Relaxed structures from a DFT study of Sc on Mo's site at the 1/2⟨111⟩ screw dislocation in Mo (Im-3m)

They can include metastable forms and reference structures, such as a clean host or a free molecule. Learned potentials proposed many of the starting structures, and made any amorphous part.

The defect in the perfect supercell (Mo215Sc), relaxed in PBEsol with the first 36 atoms held:
216
Lattice="20.444 0 -0.9035 11.4997 19.9182 0 0 0 8.1315" pbc="T T T"
Mo 7.667 8.853 0
Mo 11.5 11.066 0
Mo 23 13.279 0
Mo 19.166 15.492 0
Mo 10.222 8.853 0.904
Mo 6.389 11.066 0.904
Mo 17.889 13.279 0.904
Mo 21.722 15.492 0.904
Mo 8.944 6.639 1.807
Mo 8.944 11.066 1.807
Mo 20.444 13.279 1.807
Mo 20.444 17.705 1.807
Mo 7.667 8.853 2.711
Mo 11.5 11.066 2.711
Mo 23 13.279 2.711
Mo 19.166 15.492 2.711
Mo 10.222 8.853 3.614
Mo 6.389 11.066 3.614
Mo 17.889 13.279 3.614
Mo 21.722 15.492 3.614
Mo 8.944 6.639 4.518
Mo 8.944 11.066 4.518
Mo 20.444 13.279 4.518
Mo 20.444 17.705 4.518
Mo 7.667 8.853 5.421
Mo 11.5 11.066 5.421
Mo 23 13.279 5.421
Mo 19.166 15.492 5.421
Mo 10.222 8.853 6.325
Mo 6.389 11.066 6.325
Mo 17.889 13.279 6.325
Mo 21.722 15.492 6.325
Mo 8.944 6.639 7.228
Mo 8.944 11.066 7.228
Mo 20.444 13.279 7.228
Mo 20.444 17.705 7.228
Mo 7.667 0 0.001
Mo 3.842 2.213 -0.008
Mo 11.502 2.213 -0.001
Sc 19.166 2.213 0
Mo 7.667 4.426 0
Mo 15.327 4.43 0.001
Mo 3.834 6.641 0
Mo 11.498 6.64 0
Mo 19.166 6.646 0
Mo 15.334 8.853 0.001
Mo 23 8.853 -0.001
Mo 19.167 11.067 0
Mo 7.666 13.278 0
Mo 15.335 13.276 0
Mo 11.5 15.492 0.001
Mo 26.833 15.492 0.001
Mo 15.333 17.705 0
Mo 22.999 17.705 0
Mo 26.826 19.915 0.001
Mo 10.222 0 0.903
Mo 6.387 2.213 0.904
Mo 14.046 2.213 0.911
Mo 2.562 4.43 0.902
Mo 10.222 4.426 0.903
Mo 17.867 4.463 0.921
Mo 6.39 6.64 0.904
Mo 14.055 6.64 0.903
Mo 21.726 6.647 0.909
Mo 17.888 8.853 0.903
Mo 14.054 11.068 0.904
Mo 21.723 11.067 0.903
Mo 10.222 13.278 0.903
Mo 25.554 13.277 0.903
Mo 14.055 15.492 0.903
Mo 10.222 17.699 0.903
Mo 17.89 17.704 0.904
Mo 25.555 17.704 0.903
Mo 14.061 19.915 0.903
Mo 29.366 19.882 0.921
Mo 5.111 0 1.806
Mo 12.775 -0.001 1.809
Mo 1.319 2.214 1.823
Mo 8.947 2.213 1.806
Mo 16.61 2.213 1.81
Mo 5.111 4.427 1.806
Mo 12.774 4.428 1.808
Mo 20.445 4.427 1.81
Mo 16.613 6.636 1.803
Mo 5.112 8.854 1.807
Mo 12.776 8.854 1.807
Mo 20.445 8.856 1.808
Mo 16.611 11.066 1.807
Mo 24.278 11.067 1.807
Mo 12.778 13.278 1.807
Mo 8.944 15.492 1.806
Mo 16.611 15.491 1.806
Mo 24.276 15.492 1.806
Mo 12.782 17.698 1.813
Mo 28.112 17.709 1.803
Mo 0 0 2.713
Mo 7.668 0 2.71
Mo 15.323 -0.001 2.715
Mo 3.828 2.214 2.706
Mo 11.496 2.213 2.711
Mo 7.668 4.426 2.71
Mo 15.323 4.427 2.716
Mo 3.835 6.642 2.711
Mo 11.499 6.64 2.711
Mo 19.171 6.649 2.715
Mo 15.33 8.858 2.711
Mo 23.001 8.855 2.711
Mo 19.167 11.066 2.711
Mo 7.667 13.278 2.71
Mo 15.333 13.28 2.711
Mo 11.5 15.49 2.712
Mo 26.83 15.486 2.711
Mo 15.335 17.703 2.711
Mo 22.999 17.704 2.711
Mo 19.164 2.212 2.759
Mo 10.22 -0.001 3.614
Mo 6.394 2.213 3.614
Mo 14.053 2.213 3.618
Mo 2.56 4.435 3.618
Mo 10.22 4.428 3.614
Mo 17.882 4.438 3.616
Mo 6.389 6.64 3.615
Mo 14.055 6.642 3.611
Mo 21.724 6.644 3.618
Mo 17.887 8.853 3.611
Mo 14.056 11.067 3.614
Mo 21.723 11.069 3.614
Mo 10.221 13.279 3.615
Mo 25.555 13.279 3.614
Mo 14.057 15.489 3.614
Mo 29.386 15.491 3.611
Mo 10.226 17.696 3.618
Mo 17.889 17.705 3.615
Mo 25.555 17.703 3.611
Mo 14.06 19.91 3.617
Mo 29.382 19.908 3.617
Mo 5.113 0.002 4.514
Mo 12.775 0.001 4.521
Mo 1.29 2.213 4.518
Mo 8.944 2.213 4.518
Mo 16.598 2.214 4.516
Mo 5.113 4.425 4.514
Mo 12.775 4.425 4.521
Mo 20.45 4.437 4.515
Mo 16.609 6.642 4.513
Mo 5.113 8.855 4.517
Mo 12.775 8.855 4.519
Mo 20.447 8.854 4.521
Mo 16.612 11.068 4.518
Mo 24.277 11.066 4.518
Mo 12.777 13.277 4.517
Mo 16.613 15.49 4.516
Mo 24.275 15.49 4.519
Mo 12.779 17.703 4.521
Mo 28.108 17.701 4.514
Mo 7.669 -0.001 5.422
Mo 3.836 2.214 5.417
Mo 11.494 2.213 5.421
Mo 19.168 2.215 5.372
Mo 7.668 4.428 5.422
Mo 15.329 4.434 5.418
Mo 3.834 6.642 5.424
Mo 11.499 6.64 5.421
Mo 19.162 6.649 5.417
Mo 15.331 8.856 5.421
Mo 23.003 8.858 5.421
Mo 19.167 11.066 5.42
Mo 7.666 13.276 5.422
Mo 15.333 13.278 5.421
Mo 11.501 15.492 5.424
Mo 26.832 15.49 5.421
Mo 15.333 17.703 5.424
Mo 22.999 17.705 5.421
Mo 11.506 19.907 5.418
Mo 26.828 19.909 5.417
Mo 2.566 0 6.319
Mo 10.22 0 6.325
Mo 17.887 0 6.322
Mo 6.393 2.213 6.324
Mo 14.061 2.213 6.329
Mo 2.565 4.427 6.32
Mo 10.22 4.426 6.325
Mo 17.889 4.427 6.322
Mo 6.389 6.641 6.324
Mo 14.053 6.642 6.324
Mo 21.72 6.636 6.329
Mo 17.889 8.854 6.323
Mo 14.056 11.065 6.325
Mo 21.722 11.067 6.326
Mo 10.221 13.279 6.324
Mo 25.555 13.278 6.325
Mo 14.058 15.487 6.324
Mo 10.217 17.696 6.32
Mo 17.889 17.705 6.324
Mo 25.553 17.703 6.324
Mo 5.114 -0.001 7.227
Mo 12.778 0 7.229
Mo 1.278 2.214 7.225
Mo 8.942 2.213 7.229
Mo 16.569 2.213 7.212
Mo 5.114 4.428 7.227
Mo 12.778 4.427 7.229
Mo 20.466 4.463 7.211
Mo 16.606 6.647 7.223
Mo 5.113 8.853 7.229
Mo 12.777 8.854 7.229
Mo 20.445 8.853 7.229
Mo 16.611 11.067 7.228
Mo 24.279 11.068 7.229
Mo 12.778 13.278 7.228
Mo 8.943 15.489 7.227
Mo 16.612 15.49 7.229
Mo 24.277 15.491 7.228
Mo 12.775 17.709 7.232
Mo 28.107 17.698 7.222
Mo 11.522 19.881 8.114
